Relaxed structures from a DFT study of interstitial O near the interface of amorphous Al2O3 on amorphous InGaZn4O7

They can include metastable forms and reference structures, such as a clean host or a free molecule. Learned potentials proposed many of the starting structures, and made any amorphous part.

A periodic cell (Al52Ga11In11O156Zn44), relaxed in r2SCAN:
274
Lattice="11 0 0 0 11 0 0 0 25.5228" pbc="T T T"
Al 3.71 1.455 0.107
O 8.551 7.746 0.136
Zn 0.606 1.359 0.244
O 5.542 2.83 0.365
Al 10.683 4.586 0.351
Zn 2.217 7.049 0.431
Zn 10.505 7.909 0.406
Zn 5.089 8.696 0.394
Ga 6.654 0.535 0.511
In 7.543 5.796 0.626
O 7.019 9.743 0.589
O 3.202 8.877 0.815
O 3.001 5.631 1.427
O 5.993 7.177 1.389
Zn 8.62 2.269 1.464
O 3.852 1.782 1.842
O 10.445 1.534 1.856
O 7.709 3.922 2.085
O 10.852 4.453 2.138
O 0.875 7.579 2.095
In 7.742 8.421 2.103
O 6.942 1.241 2.206
Zn 4.503 6.455 2.397
In 5.695 3.024 2.495
O 8.662 6.544 2.505
Zn 1.361 5.669 2.58
Zn 2.379 8.857 2.668
Zn 10.694 10.868 2.824
O 9.528 9.316 2.976
O 1.63 10.598 3.107
Ga 2.992 0.861 3.152
Zn 0.33 2.758 3.19
O 4.849 4.796 3.363
Zn 10.497 7.653 3.538
In 8.911 4.792 3.626
O 3.796 7.828 3.64
O 6.946 9.453 3.703
Zn 6.314 0.423 3.85
O 2.107 2.357 3.918
O 4.39 10.872 3.855
O 5.393 2.388 4.524
O 1.921 5.422 4.451
Zn 5.226 8.89 4.502
Ga 8.651 9.953 4.634
O 10.172 3.348 4.707
In 3.369 3.796 4.74
O 10.272 0.118 4.82
Zn 5.705 5.714 4.872
O 0.92 8.323 4.863
O 9.914 6.278 5.022
Zn 2.594 7.243 5.095
O 7.536 4.965 5.276
Zn 1.025 10.286 5.266
O 7.652 0.366 5.373
O 6.345 7.334 5.618
Zn 4.367 0.571 5.705
In 0.339 4.801 5.756
Zn 9.431 1.534 5.921
Ga 8.125 6.819 5.938
O 8.918 8.604 5.856
O 4.629 4.624 6.134
O 2.497 0.253 6.163
In 6.455 3.215 6.221
O 5.033 9.734 6.255
In 10.763 7.936 6.625
O 1.829 3.578 6.662
O 3.277 7.687 6.835
Zn 6.654 10.745 6.945
Zn 1.543 1.637 6.997
O 5.461 1.42 7.121
O 8.22 2.445 7.143
Zn 5.389 8.122 7.29
O 0.574 6.146 7.428
O 0.816 9.521 7.403
Zn 2.926 9.598 7.355
O 10.734 1.478 7.584
O 8.734 6.836 7.756
Zn 4.682 5.083 8.016
O 6.254 4.006 8.24
Zn 2.36 6.778 8.229
O 6.769 9.544 8.445
Zn 9.715 2.85 8.539
Ga 1.978 3.821 8.525
Zn 4.242 1.166 8.606
O 5.59 6.719 8.573
Zn 0.086 10.83 8.618
Zn 6.993 2.295 8.787
O 2.575 2.109 8.889
Zn 7.298 5.599 8.876
Zn 10.238 5.705 8.943
O 3.872 10.279 8.935
O 3.107 5.113 9.146
In 8.383 8.47 9.186
O 8.797 4.448 9.346
O 0.396 3.996 9.411
O 9.543 10.132 9.669
O 2.341 7.732 9.842
O 5.696 1.368 9.964
O 8.566 2.025 10.063
Zn 5.704 10.204 10.079
O 10.41 7.156 10.228
O 1.177 10.967 10.246
O 7.526 7.05 10.446
Zn 5.526 7.267 10.419
In 2.85 9.6 10.688
Ga 8.575 0.354 10.802
In 2.148 1.695 10.979
Ga 1.056 7.267 11.037
Ga 8.427 3.669 11.099
Zn 3.457 5.11 11.231
O 6.606 3.908 11.342
O 4.764 8.831 11.259
O 7.206 10.316 11.322
Ga 5.414 2.48 11.388
Zn 0.407 4.399 11.368
Zn 10.8 9.994 11.396
O 3.708 3.187 11.517
O 3.475 0.308 11.821
O 9.606 4.938 11.834
Zn 8.975 6.941 11.754
O 1.688 5.78 12.033
O 4.93 6.131 11.963
O 1.188 8.809 12.032
O 9.778 0.419 12.179
O 0.722 2.664 12.151
O 9.402 8.647 12.644
Zn 6.476 5.307 12.764
O 8.453 2.639 12.868
Zn 4.741 7.841 12.993
Zn 7.75 9.587 13.019
O 5.635 1.629 13.124
Ga 10.181 1.983 13.119
Al 4.118 0.543 13.416
O 8.005 6.237 13.606
Zn 0.014 8.595 13.681
Zn 9.668 5.28 13.787
O 3.002 7.545 13.861
Zn 4.306 3.28 14.037
Al 1.992 6.087 14.004
Ga 7.11 2.429 14.102
Zn 1.567 2.699 14.136
O 6.35 8.335 14.1
O 2.716 4.444 14.204
O 0.207 6.679 14.207
O 3.192 1.678 14.289
O 6.186 4.08 14.322
O 4.232 9.995 14.331
O 0.204 1.25 14.404
O 10.522 3.727 14.385
O 7.215 10.659 14.589
O 1.239 9.632 14.823
Al 2.86 8.931 14.928
Al 7.585 7.325 14.961
Al 5.796 9.778 15.242
Al 0.368 0.004 15.544
O 7.8 1.909 15.752
O 9.066 7.826 15.834
O 9.711 10.43 15.945
Al 8.132 0.201 15.965
Al 5.891 4.794 16.04
O 4.345 5.719 15.974
O 1.812 6.033 15.961
Al 0.169 6.733 16.037
O 4.583 3.27 16.137
Al 10.75 3.78 16.105
Al 2.955 4.462 16.115
O 1.488 3.269 16.242
O 6.827 6.389 16.222
O 5.329 0.181 16.542
O 10.101 5.426 16.577
O 3.191 8.434 16.577
O 6.399 8.93 16.687
O 7.389 4.168 16.975
Al 9.732 8.979 16.966
O 0.905 0.539 17.051
Al 4.83 1.807 17.084
O 0.335 8.212 17.062
O 9.843 2.869 17.242
Al 3.507 6.525 17.373
Al 1.611 2.008 17.513
Al 7.95 2.54 17.52
Al 8.537 5.39 17.524
O 7.739 0.06 17.718
Al 6.425 7.484 17.779
Al 1.926 8.684 17.821
O 3.281 1.55 17.921
O 3.057 4.762 17.894
Al 6.085 10.277 17.967
O 6.154 2.353 18.192
O 5.027 6.573 18.399
O 7.784 6.628 18.559
O 2.425 7.224 18.609
O 9.473 9.458 18.662
O 2.229 10.064 18.837
O 1.088 2.961 18.906
O 8.77 1.932 19.109
Al 10.188 3.095 19.098
O 9.174 4.605 19.085
O 5.972 8.846 19.055
Al 8.938 0.168 19.244
Al 3.334 0.375 19.247
O 5.091 0.15 19.326
Al 2.497 4.211 19.438
Al 5.732 3.125 19.704
O 3.926 3.136 20.049
Al 5.191 5.968 20.049
O 6.452 4.72 20.053
O 1.138 5.312 20.062
Al 8.194 5.66 20.141
O 0.738 8.438 20.132
Al 10.013 8.541 20.058
O 10.69 0.276 20.251
Al 2.03 6.992 20.317
Al 1.202 10.168 20.426
O 9.337 7.035 20.46
Al 5.029 8.694 20.55
O 3.562 5.628 20.599
O 7.753 10.819 20.564
O 2.466 0.455 20.798
Al 6.104 0.375 20.867
O 10.533 3.045 20.939
O 3.303 8.385 20.968
O 5.871 2.095 21.133
O 5.849 7.201 21.154
Al 0.595 4.36 21.409
O 9.561 9.223 21.647
Al 10.747 1.441 21.666
O 5.302 10.014 21.673
Al 4.185 2.658 21.799
O 2.224 3.753 22.023
O 8.394 5.58 22.025
O 1.832 6.684 22.125
Al 9.036 7.342 22.186
Al 8.399 10.476 22.239
O 0.971 10.092 22.366
O 9.245 1.123 22.522
Al 3.287 5.386 22.457
Al 2.361 0.348 22.603
O 4.724 4.142 22.679
Al 2.969 8.112 22.747
O 3.961 1.196 22.791
O 1.073 1.646 22.929
O 7.629 8.059 22.929
O 6.841 0.349 23.021
O 10.826 4.823 22.951
Al 5.97 7.319 23.034
O 4.216 6.868 23.13
O 7.62 3.387 23.327
Al 9.026 4.598 23.315
O 10.439 7.515 23.29
Al 10.634 9.341 23.386
Al 5.07 10.596 23.41
O 3.269 9.868 23.489
Al 7.936 1.661 23.576
Al 6.143 4.344 23.676
Al 0.843 6.388 23.661
Al 1.657 3.273 23.772
O 8.985 9.968 23.913
O 2.275 5.122 24.033
O 6.594 5.969 24.078
O 5.759 8.888 24.102
O 1.955 7.888 24.24
Al 7.701 8.918 24.553
O 3.048 2.814 24.785
Al 2.147 9.626 25.029
O 5.029 0.338 25.141
O 0.408 3.177 25.108
O 9.078 4.737 25.108
O 0.32 9.561 25.106
O 8.08 1.46 25.297
O 5.586 4.228 25.419
O 0.351 6.151 25.426
O 2.227 0.391 25.467
Zn 3.512 4.519 25.488

A periodic cell (Al52Ga11In11O156Zn44, charge +1, net moment 1 μB), relaxed in r2SCAN:
274
Lattice="11 0 0 0 11 0 0 0 25.5228" pbc="T T T"
Al 3.658 1.376 0.042
Zn 3.403 4.465 0.09
Zn 0.567 1.349 0.226
O 8.509 7.69 0.189
Al 10.664 4.586 0.358
Zn 2.195 7.047 0.447
Zn 10.477 7.894 0.394
Zn 5.088 8.679 0.403
Ga 6.667 0.535 0.491
O 5.345 4.325 0.63
In 7.444 5.752 0.581
O 7.011 9.744 0.595
O 3.205 8.881 0.809
Zn 8.602 2.362 1.399
O 2.926 5.663 1.513
O 6.002 7.198 1.457
O 3.98 1.873 1.72
O 10.423 1.6 1.845
O 6.884 1.393 2.119
O 7.744 4.038 2.083
O 0.855 7.649 2.085
In 7.738 8.446 2.128
O 10.818 4.5 2.158
Zn 4.459 6.502 2.417
In 5.693 3.186 2.455
Zn 1.292 5.746 2.629
Zn 2.357 8.925 2.642
O 8.787 6.708 2.713
Zn 10.709 10.941 2.8
O 9.518 9.43 2.963
Ga 3.052 0.976 3.056
O 1.669 10.708 3.065
Zn 0.319 2.806 3.184
O 4.803 4.891 3.456
Zn 10.443 7.71 3.51
O 3.784 7.92 3.647
In 8.933 4.858 3.657
O 6.945 9.581 3.688
Zn 6.346 0.572 3.822
O 2.158 2.458 3.817
O 4.404 10.989 3.835
O 5.53 2.44 4.459
O 1.882 5.51 4.505
Zn 5.245 8.963 4.451
Ga 8.672 10.019 4.62
O 10.177 3.382 4.731
O 10.303 0.189 4.815
In 3.322 3.903 4.756
O 0.908 8.393 4.837
Zn 5.687 5.782 4.933
Zn 2.591 7.337 5.099
O 9.924 6.315 5.158
Zn 1.057 10.35 5.189
O 7.527 5.027 5.288
O 7.699 0.445 5.381
O 6.339 7.406 5.648
Zn 4.348 0.602 5.688
In 0.324 4.837 5.812
Zn 9.439 1.577 5.928
O 8.909 8.671 5.855
Ga 8.127 6.875 5.953
O 2.488 0.277 6.17
In 6.471 3.256 6.19
O 4.634 4.613 6.17
O 5.065 9.792 6.214
In 10.76 7.971 6.599
O 1.827 3.596 6.66
O 3.31 7.758 6.857
Zn 6.667 10.799 6.918
Zn 1.532 1.654 7.016
O 5.443 1.463 7.089
O 8.213 2.48 7.16
Zn 5.373 8.207 7.297
O 0.809 9.529 7.437
Zn 2.839 9.642 7.4
O 0.598 6.203 7.467
O 10.715 1.502 7.582
O 8.71 6.888 7.781
Zn 4.693 5.09 8.038
O 6.293 4.053 8.239
Zn 2.372 6.808 8.233
O 6.706 9.54 8.408
Ga 1.989 3.838 8.529
O 5.597 6.75 8.543
Zn 4.244 1.188 8.594
Zn 9.738 2.885 8.565
Zn 0.064 10.849 8.621
Zn 7.004 2.331 8.787
O 2.566 2.113 8.876
Zn 7.32 5.638 8.878
O 3.869 10.296 8.936
Zn 10.25 5.749 8.951
O 3.118 5.13 9.143
In 8.355 8.505 9.201
O 0.398 4.013 9.4
O 8.807 4.483 9.351
O 9.515 10.163 9.648
O 5.709 1.386 9.941
O 2.359 7.734 9.861
O 8.565 2.048 10.059
Zn 5.679 10.22 10.079
O 1.164 10.973 10.245
O 10.408 7.175 10.254
O 7.512 7.058 10.439
Zn 5.506 7.263 10.411
In 2.836 9.605 10.702
Ga 8.565 0.378 10.8
In 2.146 1.697 10.98
Ga 1.06 7.272 11.05
Ga 8.418 3.678 11.113
O 4.769 8.837 11.249
O 6.595 3.916 11.328
Zn 3.449 5.104 11.251
O 7.213 10.286 11.275
Ga 5.41 2.481 11.388
Zn 0.404 4.398 11.369
Zn 10.782 9.998 11.407
O 3.702 3.182 11.477
O 3.493 0.31 11.802
O 9.604 4.937 11.834
Zn 8.968 6.94 11.758
O 4.93 6.138 11.946
O 1.685 5.774 12.026
O 1.184 8.822 12.034
O 0.716 2.663 12.142
O 9.76 0.429 12.175
O 9.396 8.663 12.623
Zn 6.467 5.302 12.77
O 8.441 2.636 12.859
Zn 4.737 7.838 12.999
Zn 7.734 9.579 13.01
O 5.641 1.614 13.107
Ga 10.177 1.992 13.129
Al 4.127 0.524 13.408
O 8.004 6.234 13.592
Zn 0 8.587 13.685
Zn 9.66 5.265 13.792
O 2.995 7.527 13.849
Al 1.982 6.069 14.003
Ga 7.109 2.417 14.105
Zn 1.574 2.676 14.134
Zn 4.312 3.259 14.069
O 6.35 8.32 14.091
O 2.719 4.424 14.187
O 0.189 6.667 14.183
O 3.2 1.659 14.275
O 6.184 4.069 14.318
O 4.23 9.971 14.319
O 0.218 1.219 14.378
O 10.504 3.697 14.377
O 7.206 10.641 14.578
O 1.236 9.608 14.824
Al 2.856 8.905 14.928
Al 7.58 7.309 14.965
Al 5.791 9.758 15.247
Al 0.365 10.985 15.537
O 7.799 1.885 15.745
O 9.079 7.8 15.816
O 1.781 5.998 15.929
O 9.709 10.404 15.932
Al 8.128 0.176 15.958
Al 5.889 4.774 16.048
O 4.337 5.699 15.973
Al 0.144 6.715 16.019
O 4.59 3.247 16.14
Al 10.747 3.755 16.099
Al 2.938 4.455 16.108
O 1.487 3.244 16.226
O 6.821 6.367 16.216
O 5.331 0.149 16.537
O 10.09 5.398 16.561
O 3.192 8.397 16.573
O 6.403 8.896 16.684
O 0.896 0.522 17.044
O 7.387 4.141 16.975
Al 9.734 8.956 16.961
Al 4.835 1.777 17.085
O 0.334 8.181 17.057
O 9.842 2.843 17.234
Al 3.532 6.499 17.393
Al 1.615 1.984 17.503
Al 7.951 2.512 17.522
Al 8.547 5.347 17.534
O 7.741 0.025 17.71
Al 6.437 7.45 17.786
Al 1.925 8.642 17.817
O 3.281 1.516 17.909
O 3.047 4.744 17.884
Al 6.088 10.24 17.968
O 6.158 2.319 18.193
O 5.044 6.53 18.411
O 7.796 6.59 18.557
O 2.437 7.194 18.616
O 9.468 9.415 18.658
O 2.221 10.028 18.825
O 1.091 2.936 18.893
O 8.777 1.894 19.102
Al 10.196 3.054 19.096
O 9.182 4.562 19.087
O 5.98 8.807 19.062
Al 8.943 0.131 19.236
Al 3.329 0.337 19.232
O 5.086 0.113 19.312
Al 2.498 4.183 19.427
Al 5.729 3.09 19.706
O 3.919 3.11 20.035
O 6.462 4.679 20.056
O 1.149 5.276 20.068
Al 8.2 5.61 20.148
Al 5.202 5.926 20.066
O 0.735 8.396 20.136
Al 10.008 8.488 20.052
O 10.688 0.228 20.234
Al 2.041 6.954 20.327
Al 1.196 10.127 20.408
O 9.346 6.979 20.463
O 3.571 5.597 20.61
Al 5.045 8.647 20.566
O 7.751 10.79 20.551
Al 6.1 0.344 20.846
O 2.454 0.424 20.783
O 10.553 2.995 20.938
O 3.313 8.351 20.977
O 5.849 2.055 21.13
O 5.862 7.154 21.178
Al 0.61 4.316 21.409
O 9.523 9.159 21.643
Al 10.774 1.386 21.657
O 5.31 9.985 21.668
Al 4.156 2.63 21.791
O 2.24 3.713 22.034
O 8.402 5.533 22.029
O 1.844 6.645 22.137
Al 9.039 7.283 22.193
Al 8.397 10.44 22.221
O 0.951 10.069 22.352
O 9.29 1.034 22.518
Al 3.306 5.343 22.481
Al 2.356 0.31 22.584
O 4.729 4.093 22.681
O 3.946 1.161 22.786
Al 2.978 8.073 22.753
O 1.079 1.614 22.946
O 6.859 0.313 23.012
O 10.849 4.777 22.956
O 7.633 7.896 23.022
O 4.213 6.829 23.148
Al 5.969 7.2 23.073
O 7.71 3.304 23.21
Al 9.05 4.54 23.3
O 10.448 7.478 23.288
Al 10.618 9.304 23.371
Al 5.08 10.571 23.393
O 3.261 9.847 23.493
Al 7.988 1.603 23.552
Al 6.173 4.134 23.673
Al 0.85 6.355 23.665
Al 1.66 3.255 23.777
O 8.956 9.9 23.902
O 2.28 5.089 24.061
O 6.497 5.784 24.139
O 5.761 8.844 24.11
O 1.957 7.863 24.247
Al 7.681 8.864 24.566
O 3.062 2.786 24.78
Al 2.128 9.592 25.017
O 5.053 0.377 25.101
O 0.423 3.178 25.132
O 9.061 4.706 25.102
O 0.301 9.539 25.087
O 8.108 1.438 25.278
O 5.952 3.29 25.261
O 0.339 6.143 25.432
O 2.192 0.352 25.506

A periodic cell (Al52Ga11In11O156Zn44, charge -1, net moment 1 μB), relaxed in r2SCAN:
274
Lattice="11 0 0 0 11 0 0 0 25.5228" pbc="T T T"
Zn 0.721 1.46 0.111
Zn 3.351 4.355 0.199
Al 10.522 4.654 0.335
Zn 2.311 6.912 0.283
O 8.562 7.692 0.265
Ga 6.581 0.53 0.413
O 5.385 4.322 0.415
Zn 5.062 8.844 0.359
Zn 10.517 7.873 0.512
O 7.061 9.745 0.552
In 7.371 5.761 0.83
O 3.141 8.836 0.772
O 5.878 7.278 1.341
Zn 8.638 2.219 1.414
O 3.925 1.79 1.515
O 2.881 5.641 1.544
O 10.502 1.557 1.795
O 6.824 1.308 2.08
O 7.735 3.851 2.099
In 7.688 8.464 2.116
O 10.704 4.54 2.156
O 0.761 7.629 2.183
In 5.638 3.113 2.27
Zn 4.434 6.522 2.373
Zn 1.228 5.74 2.594
Zn 2.335 8.868 2.581
O 8.256 6.514 2.687
Zn 10.667 10.877 2.694
Ga 3.052 0.963 2.895
O 9.506 9.344 2.973
O 1.651 10.68 2.963
Zn 0.318 2.8 3.127
O 4.875 4.882 3.324
In 8.897 4.777 3.641
O 3.757 7.914 3.628
O 2.176 2.449 3.711
Zn 10.514 7.777 3.68
O 6.922 9.583 3.677
Zn 6.281 0.581 3.805
O 4.347 10.99 3.781
O 5.432 2.485 4.382
Zn 5.222 8.957 4.432
O 1.912 5.484 4.455
In 3.407 3.867 4.632
Ga 8.636 10.037 4.603
O 10.277 0.187 4.748
O 10.208 3.36 4.719
Zn 5.768 5.749 4.814
O 9.925 6.327 4.995
O 0.944 8.447 4.953
Zn 1.083 10.417 5.009
Zn 2.601 7.301 5.095
O 7.654 0.46 5.339
O 7.566 4.985 5.327
Zn 4.261 0.56 5.643
O 6.364 7.383 5.582
In 0.353 4.846 5.75
O 8.943 8.668 5.808
Zn 9.433 1.593 5.891
Ga 8.147 6.871 5.895
O 4.632 4.667 6.08
O 2.407 0.228 6.169
In 6.426 3.235 6.172
O 5.027 9.777 6.19
O 1.812 3.577 6.647
In 10.76 8.028 6.687
O 3.281 7.715 6.849
Zn 6.612 10.82 6.884
O 5.364 1.468 7.015
Zn 1.511 1.651 7.01
O 8.193 2.463 7.142
Zn 5.356 8.16 7.227
O 0.571 6.184 7.422
Zn 2.832 9.606 7.388
O 10.701 1.474 7.592
O 8.758 6.916 7.731
O 0.843 9.399 7.716
Zn 4.676 5.145 7.954
O 6.237 4.046 8.207
Zn 2.334 6.824 8.245
O 6.747 9.641 8.412
Zn 9.704 2.877 8.528
Ga 1.98 3.839 8.503
O 5.608 6.771 8.537
Zn 4.238 1.194 8.565
Zn 0.069 10.867 8.665
Zn 7.001 2.364 8.781
Zn 7.298 5.634 8.832
O 2.561 2.12 8.88
Zn 10.247 5.738 8.933
O 3.856 10.31 8.919
O 3.117 5.125 9.114
In 8.332 8.532 9.142
O 8.792 4.488 9.332
O 0.398 4.016 9.399
O 9.513 10.156 9.698
O 5.697 1.413 9.922
O 2.445 7.681 9.915
O 8.57 2.061 10.073
Zn 5.694 10.249 10.068
O 10.459 7.143 10.253
O 1.171 10.998 10.291
O 7.536 7.097 10.42
Zn 5.52 7.295 10.392
In 2.847 9.619 10.677
Ga 8.561 0.391 10.822
In 2.166 1.72 10.981
Ga 8.431 3.7 11.098
Ga 1.097 7.266 11.061
Zn 3.473 5.137 11.197
O 4.777 8.862 11.249
O 6.612 3.925 11.344
O 7.176 10.376 11.346
Ga 5.419 2.495 11.377
Zn 0.414 4.418 11.357
Zn 10.784 9.997 11.411
O 3.718 3.211 11.498
Zn 8.991 6.962 11.721
O 3.513 0.329 11.798
O 9.612 4.956 11.835
O 4.946 6.155 11.944
O 1.195 8.822 12.032
O 0.73 2.685 12.148
O 1.708 5.773 12.059
O 9.772 0.438 12.193
O 9.401 8.661 12.639
Zn 6.48 5.326 12.77
O 8.463 2.668 12.885
Zn 4.741 7.863 12.978
Zn 7.739 9.59 13.017
O 5.651 1.643 13.117
Ga 10.192 2.005 13.12
Al 4.137 0.55 13.403
O 8.015 6.251 13.61
Zn 0.013 8.591 13.681
Zn 9.684 5.306 13.791
O 3.021 7.554 13.882
Al 2.018 6.09 14.018
Ga 7.122 2.438 14.116
Zn 1.581 2.721 14.132
Zn 4.326 3.276 14.056
O 6.345 8.33 14.105
O 2.751 4.452 14.225
O 0.233 6.691 14.234
O 3.199 1.686 14.261
O 6.191 4.09 14.328
O 4.237 10.007 14.328
O 0.216 1.272 14.404
O 10.555 3.755 14.379
O 7.222 10.637 14.607
O 1.239 9.638 14.8
Al 2.862 8.948 14.942
Al 7.587 7.333 14.971
Al 5.789 9.777 15.259
Al 0.381 0.011 15.528
O 7.787 1.895 15.77
O 9.052 7.864 15.845
Al 8.134 0.191 15.982
O 4.373 5.722 16.007
O 1.845 6.031 15.983
O 9.73 10.451 15.955
Al 10.774 3.783 16.103
Al 2.982 4.455 16.137
Al 5.907 4.782 16.055
Al 0.213 6.734 16.067
O 1.515 3.262 16.242
O 4.604 3.253 16.16
O 6.879 6.367 16.244
O 5.347 0.178 16.553
O 10.111 5.435 16.566
O 3.185 8.486 16.601
O 6.337 8.893 16.698
O 0.974 0.504 17.026
O 7.39 4.144 16.967
Al 9.755 8.995 16.972
Al 4.854 1.794 17.131
O 0.357 8.224 17.075
O 9.866 2.845 17.209
Al 3.518 6.518 17.409
Al 1.647 1.984 17.507
Al 7.964 2.542 17.543
Al 8.524 5.391 17.495
O 7.745 10.995 17.725
Al 6.443 7.469 17.81
O 3.081 4.753 17.914
Al 1.943 8.733 17.87
O 3.303 1.528 17.956
Al 6.081 10.25 17.984
O 6.172 2.331 18.251
O 5.04 6.572 18.439
O 7.786 6.588 18.586
O 2.422 7.235 18.614
O 9.512 9.44 18.677
O 1.11 2.934 18.888
O 2.218 10.101 18.931
O 9.177 4.553 19.02
O 8.813 1.888 19.079
Al 10.222 3.067 19.071
O 6.05 8.822 19.086
O 5.089 0.113 19.337
Al 8.948 0.132 19.259
Al 3.334 0.407 19.353
Al 2.536 4.188 19.463
Al 5.703 3.051 19.793
O 3.893 3.055 20.074
O 6.472 4.638 20.067
O 1.179 5.29 20.055
Al 8.247 5.579 20.133
Al 5.241 5.906 20.071
Al 10.046 8.491 20.06
O 0.773 8.444 20.214
O 10.687 0.259 20.316
Al 2.076 6.961 20.33
O 9.433 6.941 20.422
Al 1.21 10.185 20.54
O 3.621 5.547 20.61
Al 5.099 8.608 20.561
O 7.75 10.83 20.567
Al 6.093 0.331 20.881
O 10.539 3.053 20.89
O 3.385 8.287 20.939
O 2.512 0.448 20.957
O 5.752 2.006 21.22
O 5.94 7.127 21.178
Al 0.62 4.335 21.399
O 9.458 9.131 21.613
Al 10.684 1.486 21.688
O 5.328 9.949 21.658
Al 4.017 2.634 21.89
O 2.281 3.703 22.028
O 8.511 5.458 21.968
O 1.92 6.633 22.118
Al 9.123 7.237 22.156
Al 8.417 10.469 22.235
O 9.186 1.111 22.516
Al 3.328 5.316 22.518
O 0.922 10.101 22.47
Al 3.048 8.023 22.722
Al 2.255 0.376 22.835
O 4.638 4.041 22.83
O 0.949 1.717 22.95
O 0.132 4.748 23.014
O 6.834 0.249 23.054
O 3.853 1.244 23.074
O 4.281 6.785 23.146
Al 6.037 7.099 23.069
O 7.748 7.683 23.127
O 10.513 7.469 23.229
O 7.381 3.276 23.426
Al 10.631 9.265 23.448
O 3.337 9.725 23.418
Al 5.126 10.352 23.41
Al 8.19 4.827 23.535
Al 7.887 1.623 23.591
Al 0.87 6.332 23.637
Al 1.421 3.454 23.771
O 8.97 9.863 23.881
O 6.597 5.593 24.041
Al 5.807 3.902 24.136
O 2.361 5.174 24.13
O 5.857 8.721 24.061
O 1.967 7.843 24.187
Al 7.742 8.793 24.591
O 2.704 2.804 24.894
Al 2.126 9.521 24.945
O 2.186 0.332 25.029
O 5.462 2.319 24.995
Al 3.779 1.427 25.157
O 0.208 3.229 25.153
O 8.905 4.851 25.162
O 0.308 9.459 25.151
O 4.95 10.97 25.154
O 8.122 1.363 25.29
O 0.34 6.154 25.439
